Relaxed structures from a DFT study of the coincidence interface of Rh(111) with N-terminated wurtzite AlN(000-1)

They can include metastable forms and reference structures, such as a clean host or a free molecule. Learned potentials proposed many of the starting structures, and made any amorphous part.

A periodic cell (Al36N36Rh83), relaxed in r2SCAN with the first 30 atoms held:
155
Lattice="8.0621 4.6547 0 -8.0621 4.6547 0 0 0 25.6194" pbc="T T T"
Rh -0.451 0.774 1.24
Rh -4.474 3.101 1.24
Rh -1.791 3.099 1.191
Rh 0.9 3.101 1.24
Rh 3.584 3.099 1.191
Rh -5.822 5.422 1.24
Rh -3.138 5.428 1.24
Rh -0.447 5.422 1.24
Rh 2.237 5.428 1.24
Rh 4.928 5.422 1.24
Rh -1.787 7.756 1.24
Rh 0.897 7.754 1.191
N -0.891 1.541 23.836
N -3.59 3.099 23.836
N 1.785 3.099 23.836
N -6.266 4.657 23.836
N -0.891 4.657 23.836
N 4.484 4.657 23.836
N -3.579 6.196 23.836
N 1.796 6.196 23.836
N -0.902 7.754 23.836
Al -2.676 1.566 24.466
Al 2.699 1.566 24.466
Al -0.02 3.099 24.466
Al 5.354 3.099 24.466
Al -2.676 4.632 24.466
Al 2.699 4.632 24.466
Al 0.011 6.221 24.466
Al 2.667 7.753 24.466
Al 0.012 9.287 24.466
Rh -3.118 2.31 3.422
Rh -0.435 2.341 3.421
Rh 2.257 2.311 3.422
Rh -7.179 4.648 3.42
Rh -1.806 4.649 3.422
Rh -4.475 4.652 3.434
Rh 0.901 4.653 3.433
Rh 3.57 4.65 3.42
Rh 6.277 4.652 3.434
Rh -3.123 6.996 3.422
Rh -0.431 6.964 3.42
Rh 2.252 6.998 3.421
Rh -1.771 1.548 5.622
Rh 0.905 1.552 5.605
Rh -5.817 3.881 5.615
Rh -3.127 3.872 5.612
Rh -0.442 3.882 5.61
Rh 2.247 3.879 5.618
Rh 4.932 3.881 5.611
Rh -4.466 6.207 5.61
Rh -1.789 6.201 5.616
Rh 0.908 6.206 5.61
Rh 3.594 6.206 5.605
Rh -0.443 8.526 5.611
Rh -0.433 0.776 7.812
Rh -4.47 3.103 7.81
Rh -1.781 3.107 7.81
Rh 0.908 3.097 7.811
Rh 3.595 3.099 7.81
Rh -5.813 5.427 7.809
Rh -3.128 5.429 7.819
Rh -0.431 5.433 7.807
Rh 2.253 5.435 7.813
Rh 4.932 5.433 7.808
Rh -1.776 7.759 7.81
Rh 0.913 7.76 7.808
Rh -3.129 2.341 10.006
Rh -0.435 2.321 10.001
Rh 2.252 2.319 10.012
Rh -7.128 4.646 10.026
Rh -4.483 4.645 10.038
Rh -1.769 4.665 9.999
Rh 0.917 4.653 10.006
Rh 3.601 4.656 10
Rh 6.285 4.661 10.009
Rh -3.118 6.976 10.003
Rh -0.426 6.994 10.004
Rh 2.256 7.005 10.032
Rh 0.947 1.501 12.209
Rh -1.732 1.552 12.188
Rh -3.175 3.862 12.183
Rh -0.433 3.917 12.186
Rh 2.235 3.855 12.189
Rh 4.934 3.913 12.186
Rh -4.454 6.162 12.201
Rh -1.771 6.212 12.206
Rh 0.972 6.239 12.181
Rh 3.586 6.247 12.2
Rh -0.403 8.517 12.182
Rh 0.999 7.822 14.173
Rh -4.578 3.148 14.298
Rh -1.765 3.113 14.274
Rh 3.593 3.126 14.284
Rh -0.366 0.669 14.366
Rh 0.807 3.126 14.373
Rh -3.051 5.333 14.364
Rh 2.32 5.356 14.364
Rh -5.743 5.529 14.382
Rh 5.014 5.547 14.378
Rh -0.357 5.594 14.391
Rh -1.905 7.763 14.376
N -0.022 0.019 16.394
N 0.009 3.093 16.386
N -2.709 4.661 16.389
N 2.671 4.669 16.39
N -5.393 6.179 16.392
N -0.031 6.169 16.414
N 5.352 6.182 16.394
N -2.676 7.75 16.394
N 2.674 7.752 16.369
Al -0.913 1.553 16.939
Al -3.609 3.094 16.908
Al 1.788 3.1 16.933
Al -6.29 4.637 16.936
Al -0.914 4.633 16.942
Al 4.467 4.642 16.938
Al -3.592 6.202 16.936
Al 1.771 6.208 16.931
Al -0.891 7.752 16.93
N -0.908 1.552 18.849
N -3.59 3.096 18.832
N 1.791 3.096 18.843
N -6.282 4.644 18.846
N 4.468 4.641 18.847
N -3.594 6.205 18.845
N 1.78 6.205 18.845
N -0.896 7.752 18.845
N -0.91 4.637 18.852
Al -0.005 3.095 19.436
Al -2.7 4.645 19.43
Al 2.678 4.651 19.432
Al 8.053 4.651 19.434
Al -5.383 6.198 19.433
Al -0.01 6.196 19.431
Al 5.363 6.201 19.429
Al -2.691 7.751 19.433
Al 2.681 7.751 19.43
N -0.003 3.097 21.34
N -2.693 4.648 21.337
N 2.683 4.649 21.338
N -5.379 6.201 21.338
N -0.005 6.2 21.338
N 5.37 6.202 21.336
N -2.691 7.752 21.338
N 2.683 7.752 21.337
N -0.004 9.304 21.339
Al -0.899 1.544 21.928
Al -3.59 3.097 21.928
Al 1.786 3.098 21.929
Al -6.273 4.651 21.928
Al -0.899 4.651 21.927
Al 4.476 4.651 21.927
Al -3.586 6.199 21.928
Al 1.788 6.199 21.927
Al -0.901 7.752 21.928

A periodic cell (Al36N36Rh85), relaxed in r2SCAN with the first 30 atoms held:
157
Lattice="8.0621 4.6547 0 -8.0621 4.6547 0 0 0 25.6194" pbc="T T T"
Rh -0.451 0.774 1.24
Rh -4.474 3.101 1.24
Rh -1.791 3.099 1.191
Rh 0.9 3.101 1.24
Rh 3.584 3.099 1.191
Rh -5.822 5.422 1.24
Rh -3.138 5.428 1.24
Rh -0.447 5.422 1.24
Rh 2.237 5.428 1.24
Rh 4.928 5.422 1.24
Rh -1.787 7.756 1.24
Rh 0.897 7.754 1.191
N -0.891 1.541 23.836
N -3.59 3.099 23.836
N 1.785 3.099 23.836
N -6.266 4.657 23.836
N -0.891 4.657 23.836
N 4.484 4.657 23.836
N -3.579 6.196 23.836
N 1.796 6.196 23.836
N -0.902 7.754 23.836
Al -2.676 1.566 24.466
Al 2.699 1.566 24.466
Al -0.02 3.099 24.466
Al 5.354 3.099 24.466
Al -2.676 4.632 24.466
Al 2.699 4.632 24.466
Al 0.011 6.221 24.466
Al 2.667 7.753 24.466
Al 0.012 9.287 24.466
Rh -3.129 2.322 3.393
Rh 2.246 2.321 3.392
Rh -0.448 2.357 3.391
Rh -7.193 4.663 3.393
Rh -4.485 4.664 3.405
Rh -1.819 4.662 3.392
Rh 0.888 4.665 3.406
Rh 3.555 4.659 3.392
Rh 6.263 4.665 3.404
Rh -3.135 7.01 3.39
Rh -0.443 6.977 3.393
Rh 2.238 7.01 3.392
Rh -1.798 1.576 5.562
Rh 0.884 1.577 5.555
Rh -5.841 3.905 5.561
Rh -3.149 3.893 5.561
Rh -0.465 3.911 5.558
Rh 2.222 3.894 5.564
Rh 4.906 3.908 5.56
Rh -4.484 6.227 5.562
Rh -1.801 6.227 5.558
Rh 0.885 6.23 5.562
Rh 3.566 6.224 5.551
Rh -0.464 8.553 5.56
Rh -0.456 0.818 7.736
Rh -4.493 3.124 7.719
Rh -1.798 3.148 7.741
Rh 0.876 3.139 7.749
Rh 3.563 3.138 7.737
Rh -5.844 5.463 7.73
Rh -3.148 5.459 7.732
Rh 2.22 5.463 7.74
Rh 4.911 5.466 7.733
Rh -1.811 7.791 7.722
Rh 0.872 7.791 7.739
Rh -0.465 5.463 7.752
Rh -3.144 2.377 9.901
Rh -0.469 2.381 9.931
Rh 2.193 2.389 9.902
Rh -4.493 4.649 9.871
Rh -7.181 4.707 9.918
Rh -1.814 4.711 9.949
Rh 0.858 4.702 9.947
Rh 3.551 4.706 9.901
Rh 6.282 4.707 9.885
Rh -3.156 7.019 9.894
Rh -0.491 7.041 9.917
Rh 2.206 7.025 9.895
Rh -4.6 6.155 11.898
Rh 4.929 4.052 11.971
Rh 0.815 6.28 12.031
Rh 3.596 6.292 12.028
Rh -1.785 1.582 12.074
Rh -5.872 3.942 12.093
Rh -0.515 8.572 12.124
Rh 0.854 1.624 12.158
Rh -3.196 3.942 12.153
Rh 2.219 3.901 12.189
Rh -0.512 3.951 12.172
Rh -1.842 6.262 12.182
Rh 4.246 2.64 13.832
Rh 2.21 5.786 14.026
Rh -1.907 2.973 14.198
Rh 0.893 7.892 14.243
Rh -0.414 0.756 14.345
Rh -4.592 3.218 14.396
Rh 4.892 5.471 14.369
Rh -0.33 5.616 14.394
Rh -5.734 5.655 14.365
Rh 0.544 3.098 14.458
Rh -2.916 5.171 14.54
Rh -1.678 7.899 14.582
Rh 2.742 3.793 15.044
N 5.364 6.132 16.428
N 2.735 7.707 16.422
N 0.018 9.274 16.412
N 0.021 3.045 16.516
N -2.675 4.629 16.52
N 0.042 6.117 16.459
N -5.37 6.177 16.468
N -2.59 7.721 16.518
N 2.723 4.546 16.853
Al -6.242 4.605 16.95
Al -0.903 1.492 16.976
Al -3.557 3.046 16.989
Al -0.872 4.603 17.012
Al -3.568 6.193 17.005
Al 1.828 6.161 17
Al -0.815 7.688 17.035
Al 4.569 4.598 17.093
Al 1.743 2.977 17.196
N -0.888 1.51 18.889
N -3.558 3.061 18.895
N -6.251 4.61 18.872
N -0.878 4.613 18.917
N -3.572 6.185 18.91
N 1.809 6.183 18.911
N -0.848 7.714 18.921
N 1.782 3.023 19.036
N 4.536 4.613 18.973
Al -0.018 3.057 19.52
Al -2.674 4.624 19.468
Al 2.712 4.615 19.462
Al -5.352 6.139 19.516
Al 0.029 6.161 19.493
Al 5.399 6.177 19.502
Al -2.646 7.714 19.5
Al 2.708 7.723 19.473
Al 0.027 9.278 19.475
N -0.006 3.077 21.397
N -2.678 4.631 21.364
N 2.701 4.631 21.368
N -5.357 6.169 21.394
N 0.015 6.18 21.38
N 5.389 6.19 21.385
N -2.668 7.727 21.385
N 2.699 7.736 21.366
N 0.015 9.289 21.368
Al -3.576 3.086 21.946
Al 1.799 3.08 21.935
Al 4.49 4.634 21.939
Al 1.809 6.179 21.943
Al -0.88 7.735 21.947
Al -0.887 1.524 21.957
Al -6.259 4.629 21.953
Al -0.89 4.637 21.95
Al -3.567 6.179 21.952

A periodic cell (Al36N36Rh85), relaxed in r2SCAN with the first 30 atoms held:
157
Lattice="8.0621 4.6547 0 -8.0621 4.6547 0 0 0 25.6194" pbc="T T T"
Rh -0.451 0.774 1.24
Rh -4.474 3.101 1.24
Rh -1.791 3.099 1.191
Rh 0.9 3.101 1.24
Rh 3.584 3.099 1.191
Rh -5.822 5.422 1.24
Rh -3.138 5.428 1.24
Rh -0.447 5.422 1.24
Rh 2.237 5.428 1.24
Rh 4.928 5.422 1.24
Rh -1.787 7.756 1.24
Rh 0.897 7.754 1.191
N -0.891 1.541 23.836
N -3.59 3.099 23.836
N 1.785 3.099 23.836
N -6.266 4.657 23.836
N -0.891 4.657 23.836
N 4.484 4.657 23.836
N -3.579 6.196 23.836
N 1.796 6.196 23.836
N -0.902 7.754 23.836
Al -2.676 1.566 24.466
Al 2.699 1.566 24.466
Al -0.02 3.099 24.466
Al 5.354 3.099 24.466
Al -2.676 4.632 24.466
Al 2.699 4.632 24.466
Al 0.011 6.221 24.466
Al 2.667 7.753 24.466
Al 0.012 9.287 24.466
Rh -3.105 2.308 3.392
Rh -0.422 2.342 3.393
Rh 2.269 2.307 3.391
Rh -7.169 4.646 3.393
Rh -1.794 4.646 3.394
Rh 0.914 4.648 3.407
Rh 3.581 4.647 3.393
Rh -4.462 4.65 3.404
Rh 6.288 4.65 3.407
Rh -3.112 6.996 3.393
Rh -0.419 6.961 3.392
Rh 2.264 6.994 3.394
Rh 0.926 1.545 5.559
Rh -1.749 1.551 5.558
Rh -5.798 3.875 5.561
Rh -3.111 3.869 5.561
Rh -0.421 3.879 5.567
Rh 2.27 3.866 5.564
Rh 4.957 3.879 5.561
Rh -4.436 6.199 5.564
Rh -1.762 6.199 5.553
Rh 0.932 6.197 5.562
Rh 3.614 6.202 5.559
Rh -0.42 8.519 5.564
Rh -0.406 0.762 7.743
Rh -4.434 3.099 7.746
Rh -1.75 3.094 7.742
Rh 0.934 3.093 7.738
Rh 3.635 3.094 7.729
Rh -5.777 5.421 7.721
Rh -3.086 5.422 7.744
Rh 2.284 5.424 7.736
Rh 4.98 5.429 7.723
Rh -1.75 7.738 7.744
Rh 0.941 7.737 7.734
Rh -0.41 5.422 7.753
Rh -3.088 2.327 9.911
Rh -0.408 2.329 9.9
Rh 2.307 2.318 9.888
Rh -7.091 4.613 9.876
Rh 6.329 4.627 9.931
Rh -4.432 4.657 9.933
Rh -1.749 4.658 9.937
Rh 0.924 4.662 9.909
Rh 3.692 4.651 9.867
Rh -3.085 6.966 9.942
Rh -0.397 6.97 9.922
Rh 2.302 6.959 9.926
Rh 0.877 1.472 11.946
Rh 2.345 4.004 11.892
Rh -1.716 1.511 12.046
Rh -5.735 3.921 12.119
Rh -3.102 3.881 12.075
Rh 0.985 6.204 12.134
Rh 3.67 6.201 12.127
Rh -0.357 8.512 12.067
Rh -0.36 3.87 12.185
Rh 4.954 3.876 12.181
Rh -4.375 6.198 12.162
Rh -1.717 6.205 12.163
Rh 1.887 2.662 13.804
Rh -1.973 2.904 14.107
Rh -1.582 7.882 14.198
Rh 1.03 7.854 14.201
Rh -0.193 0.773 14.373
Rh -4.521 2.907 14.366
Rh 2.412 5.149 14.383
Rh -2.859 5.227 14.408
Rh 5.042 5.408 14.427
Rh -0.286 5.75 14.427
Rh -5.46 5.231 14.616
Rh 4.096 2.986 14.682
Rh 0.106 3.482 14.912
N -0.059 0.037 16.44
N 2.669 7.752 16.415
N 5.28 3.1 16.467
N -2.72 4.676 16.482
N 2.607 4.661 16.48
N -5.41 6.168 16.525
N -0.072 6.21 16.491
N 5.317 6.168 16.457
N -0.058 3.114 16.807
Al -0.978 1.519 17.048
Al -3.607 3.102 16.972
Al -6.341 4.626 17.017
Al 4.399 4.665 17.024
Al 1.735 6.217 16.971
Al -0.961 7.783 16.958
Al 1.789 3.085 17.071
Al -0.977 4.714 17.119
Al -3.622 6.175 17.053
N -0.949 1.533 18.944
N -3.609 3.101 18.888
N -6.315 4.636 18.909
N 4.431 4.653 18.917
N -3.618 6.201 18.937
N 1.75 6.214 18.888
N -0.943 7.766 18.872
N 1.785 3.094 18.952
N -0.946 4.679 18.985
Al 2.655 1.533 19.5
Al -0.034 3.099 19.468
Al 5.336 3.106 19.483
Al -2.733 4.648 19.513
Al 8.019 4.645 19.488
Al 2.648 4.664 19.493
Al -0.033 6.23 19.488
Al 5.33 6.202 19.493
Al 2.66 7.748 19.473
N 2.667 1.542 21.383
N -0.02 3.099 21.369
N 5.355 3.102 21.373
N -2.714 4.647 21.392
N 8.043 4.646 21.375
N 2.665 4.657 21.379
N -0.017 6.217 21.376
N 5.35 6.205 21.379
N 2.67 7.753 21.365
Al -0.913 1.548 21.941
Al 1.769 3.099 21.942
Al -6.288 4.648 21.948
Al -0.91 4.655 21.939
Al 4.46 4.654 21.948
Al 1.775 6.206 21.949
Al -3.607 3.098 21.954
Al -3.601 6.202 21.95
Al -0.918 7.757 21.954

A slab (Al36N36Rh84), relaxed in r2SCAN with the first 30 atoms held:
156
Lattice="8.0621 4.6547 0 -8.0621 4.6547 0 0 0 36.5987" pbc="T T F"
N -0.891 1.541 13.932
N -3.59 3.099 13.932
N 1.785 3.099 13.932
N -6.266 4.657 13.932
N -0.891 4.657 13.932
N 4.484 4.657 13.932
N -3.579 6.196 13.932
N 1.796 6.196 13.932
N -0.902 7.754 13.932
Al -2.676 1.566 14.561
Al 2.699 1.566 14.561
Al -0.02 3.099 14.561
Al 5.354 3.099 14.561
Al -2.676 4.632 14.561
Al 2.699 4.632 14.561
Al 0.012 6.221 14.561
Al 2.667 7.753 14.561
Al 0.012 9.287 14.561
Rh -1.791 3.099 16.905
Rh 3.584 3.099 16.905
Rh 0.897 7.754 16.905
Rh -0.451 0.774 16.955
Rh -4.474 3.101 16.955
Rh 0.9 3.101 16.955
Rh -5.821 5.422 16.955
Rh -3.138 5.428 16.955
Rh -0.447 5.422 16.955
Rh 2.237 5.428 16.955
Rh 4.928 5.422 16.955
Rh -1.787 7.756 16.955
N 0.001 3.099 6.733
N -2.686 4.65 6.733
N 2.688 4.65 6.733
N -5.374 6.202 6.733
N 0.001 6.202 6.733
N 5.376 6.202 6.733
N -2.686 7.754 6.733
N 2.688 7.754 6.733
N 0.001 9.305 6.733
Al -0.895 1.547 7.053
Al -3.582 3.099 7.053
Al 1.792 3.099 7.053
Al -6.269 4.651 7.053
Al -0.895 4.651 7.053
Al 4.48 4.651 7.053
Al -3.582 6.202 7.053
Al 1.793 6.202 7.053
Al -0.895 7.754 7.053
N -0.895 1.547 9.039
N -3.582 3.099 9.039
N 1.792 3.099 9.039
N -6.269 4.651 9.039
N -0.895 4.651 9.039
N 4.48 4.651 9.039
N -3.582 6.202 9.039
N 1.793 6.202 9.039
N -0.895 7.754 9.039
Al 0.001 3.099 9.522
Al -2.686 4.65 9.522
Al 2.689 4.65 9.522
Al -5.373 6.202 9.522
Al 0.001 6.202 9.522
Al 5.376 6.203 9.522
Al -2.687 7.754 9.522
Al 2.688 7.754 9.522
Al 0.001 9.305 9.522
N -0.001 3.099 11.464
N -2.686 4.649 11.464
N 2.689 4.649 11.464
N -5.373 6.203 11.464
N 0.002 6.203 11.464
N 5.377 6.203 11.464
N -2.688 7.754 11.464
N 2.687 7.754 11.464
N 0.002 9.304 11.464
Al -0.893 1.545 11.998
Al -3.585 3.099 11.998
Al 1.79 3.099 11.998
Al -6.268 4.653 11.998
Al -0.893 4.653 11.998
Al 4.481 4.653 11.998
Al -3.581 6.2 11.998
Al 1.794 6.2 11.998
Al -0.897 7.754 11.998
Rh -3.122 2.307 19.131
Rh -0.439 2.342 19.131
Rh 2.253 2.307 19.131
Rh -7.185 4.648 19.131
Rh -1.811 4.648 19.131
Rh 3.564 4.648 19.131
Rh -4.478 4.65 19.143
Rh 0.897 4.65 19.143
Rh 6.272 4.65 19.143
Rh -3.127 6.997 19.131
Rh -0.434 6.962 19.131
Rh 2.248 6.997 19.131
Rh -1.783 1.548 21.318
Rh 0.897 1.547 21.313
Rh -5.826 3.881 21.318
Rh -3.137 3.868 21.318
Rh -0.451 3.881 21.318
Rh 2.237 3.868 21.318
Rh 4.924 3.881 21.318
Rh -4.471 6.203 21.318
Rh -1.791 6.202 21.313
Rh 0.904 6.203 21.318
Rh 3.584 6.202 21.313
Rh -0.45 8.523 21.318
Rh -0.447 0.773 23.514
Rh -4.477 3.098 23.514
Rh -1.791 3.099 23.515
Rh 0.898 3.098 23.514
Rh 3.584 3.099 23.515
Rh -5.823 5.426 23.514
Rh -3.134 5.427 23.514
Rh -0.448 5.426 23.514
Rh 2.241 5.427 23.514
Rh 4.927 5.426 23.514
Rh -1.79 7.753 23.514
Rh 0.897 7.754 23.515
Rh -3.135 2.323 25.718
Rh -0.447 2.323 25.718
Rh 2.24 2.323 25.718
Rh -7.165 4.651 25.718
Rh -4.478 4.65 25.718
Rh -1.79 4.651 25.718
Rh 0.897 4.65 25.718
Rh 3.584 4.651 25.718
Rh 6.272 4.65 25.718
Rh -3.134 6.978 25.718
Rh -0.447 6.978 25.718
Rh 2.241 6.978 25.718
Rh -1.791 1.547 27.897
Rh 0.897 1.547 27.897
Rh -5.821 3.874 27.897
Rh -3.134 3.875 27.897
Rh -0.447 3.874 27.897
Rh 2.241 3.875 27.897
Rh 4.928 3.874 27.897
Rh -4.478 6.202 27.897
Rh -1.791 6.202 27.897
Rh 0.896 6.202 27.897
Rh 3.584 6.202 27.897
Rh -0.447 8.53 27.897
Rh -0.447 0.772 30.048
Rh -4.478 3.099 30.048
Rh -1.791 3.099 30.048
Rh 0.897 3.099 30.048
Rh 3.584 3.099 30.048
Rh -5.822 5.426 30.048
Rh -3.134 5.426 30.048
Rh -0.447 5.426 30.048
Rh 2.241 5.426 30.048
Rh 4.928 5.426 30.048
Rh -1.791 7.754 30.048
Rh 0.897 7.754 30.048

A slab (Al36N36Rh84, net moment 2.7 μB), relaxed in r2SCAN with the first 30 atoms held:
156
Lattice="8.0621 4.6547 0 -8.0621 4.6547 0 0 0 36.5987" pbc="T T F"
N -0.891 1.541 13.932
N -3.59 3.099 13.932
N 1.785 3.099 13.932
N -6.266 4.657 13.932
N -0.891 4.657 13.932
N 4.484 4.657 13.932
N -3.579 6.196 13.932
N 1.796 6.196 13.932
N -0.902 7.754 13.932
Al -2.676 1.566 14.561
Al 2.699 1.566 14.561
Al -0.02 3.099 14.561
Al 5.354 3.099 14.561
Al -2.676 4.632 14.561
Al 2.699 4.632 14.561
Al 0.012 6.221 14.561
Al 2.667 7.753 14.561
Al 0.012 9.287 14.561
Rh -1.791 3.099 16.905
Rh 3.584 3.099 16.905
Rh 0.897 7.754 16.905
Rh -0.451 0.774 16.955
Rh -4.474 3.101 16.955
Rh 0.9 3.101 16.955
Rh -5.821 5.422 16.955
Rh -3.138 5.428 16.955
Rh -0.447 5.422 16.955
Rh 2.237 5.428 16.955
Rh 4.928 5.422 16.955
Rh -1.787 7.756 16.955
N 0.001 3.099 6.539
N -2.686 7.754 6.539
N 2.688 7.754 6.539
N -2.686 4.65 6.706
N 2.688 4.65 6.706
N -5.374 6.202 6.706
N 0.001 6.202 6.706
N 5.376 6.202 6.706
N 0.001 9.305 6.706
Al -0.857 1.612 7.037
Al -3.657 3.099 7.037
Al 1.718 3.099 7.037
Al -6.232 4.586 7.037
Al -0.858 4.586 7.037
Al 4.517 4.586 7.037
Al -3.545 6.266 7.037
Al 1.83 6.266 7.037
Al -0.969 7.754 7.037
N -0.9 1.537 8.982
N -3.571 3.099 8.982
N 1.804 3.099 8.982
N -6.275 4.661 8.982
N -0.9 4.661 8.982
N 4.475 4.661 8.982
N -3.588 6.192 8.982
N 1.787 6.192 8.982
N -0.884 7.754 8.982
Al 0.001 3.099 9.51
Al -2.686 4.65 9.54
Al 2.689 4.65 9.54
Al -5.373 6.203 9.54
Al 0.001 6.203 9.54
Al 5.376 6.203 9.54
Al -2.687 7.754 9.51
Al 2.688 7.754 9.51
Al 0.001 9.305 9.54
N 0 3.099 11.439
N -2.688 7.754 11.439
N 2.687 7.754 11.439
N -2.686 4.649 11.454
N 2.689 4.649 11.454
N -5.373 6.203 11.454
N 0.002 6.203 11.454
N 5.376 6.203 11.454
N 0.002 9.304 11.454
Al -0.893 1.547 12.014
Al -3.586 3.099 12.014
Al 1.788 3.099 12.014
Al -6.267 4.651 12.014
Al -0.892 4.651 12.014
Al 4.482 4.651 12.014
Al -3.58 6.201 12.014
Al 1.795 6.201 12.014
Al -0.899 7.754 12.014
Rh -3.122 2.308 19.131
Rh -0.44 2.341 19.131
Rh 2.253 2.308 19.131
Rh -7.185 4.648 19.131
Rh -1.81 4.648 19.131
Rh 3.565 4.648 19.131
Rh -4.478 4.65 19.143
Rh 0.897 4.65 19.143
Rh 6.272 4.65 19.143
Rh -3.127 6.996 19.131
Rh -0.435 6.962 19.131
Rh 2.248 6.996 19.131
Rh -1.783 1.548 21.319
Rh 0.897 1.547 21.314
Rh -5.826 3.881 21.319
Rh -3.137 3.868 21.319
Rh -0.451 3.881 21.319
Rh 2.237 3.868 21.319
Rh 4.924 3.881 21.319
Rh -4.47 6.203 21.319
Rh -1.791 6.202 21.314
Rh 0.904 6.203 21.319
Rh 3.584 6.202 21.314
Rh -0.45 8.523 21.319
Rh -0.447 0.773 23.515
Rh -4.477 3.098 23.515
Rh -1.791 3.099 23.515
Rh 0.898 3.098 23.515
Rh 3.584 3.099 23.515
Rh -5.823 5.426 23.515
Rh -3.134 5.427 23.515
Rh -0.448 5.426 23.515
Rh 2.241 5.427 23.515
Rh 4.927 5.426 23.515
Rh -1.79 7.753 23.515
Rh 0.897 7.754 23.515
Rh -3.134 2.323 25.718
Rh -0.447 2.323 25.718
Rh 2.24 2.323 25.718
Rh -7.165 4.651 25.718
Rh -4.478 4.651 25.718
Rh -1.79 4.651 25.718
Rh 0.897 4.651 25.718
Rh 3.584 4.651 25.718
Rh 6.272 4.651 25.718
Rh -3.134 6.978 25.718
Rh -0.447 6.978 25.718
Rh 2.241 6.978 25.718
Rh -1.791 1.547 27.897
Rh 0.897 1.547 27.898
Rh -5.821 3.874 27.897
Rh -3.134 3.875 27.897
Rh -0.447 3.874 27.897
Rh 2.241 3.875 27.897
Rh 4.928 3.874 27.897
Rh -4.479 6.202 27.897
Rh -1.791 6.202 27.898
Rh 0.896 6.202 27.897
Rh 3.584 6.202 27.898
Rh -0.447 8.53 27.897
Rh -0.447 0.772 30.049
Rh -4.478 3.099 30.049
Rh -1.791 3.099 30.049
Rh 0.897 3.099 30.049
Rh 3.584 3.099 30.049
Rh -5.822 5.426 30.049
Rh -3.134 5.426 30.049
Rh -0.447 5.426 30.049
Rh 2.241 5.426 30.049
Rh 4.928 5.426 30.049
Rh -1.791 7.754 30.049
Rh 0.897 7.754 30.049
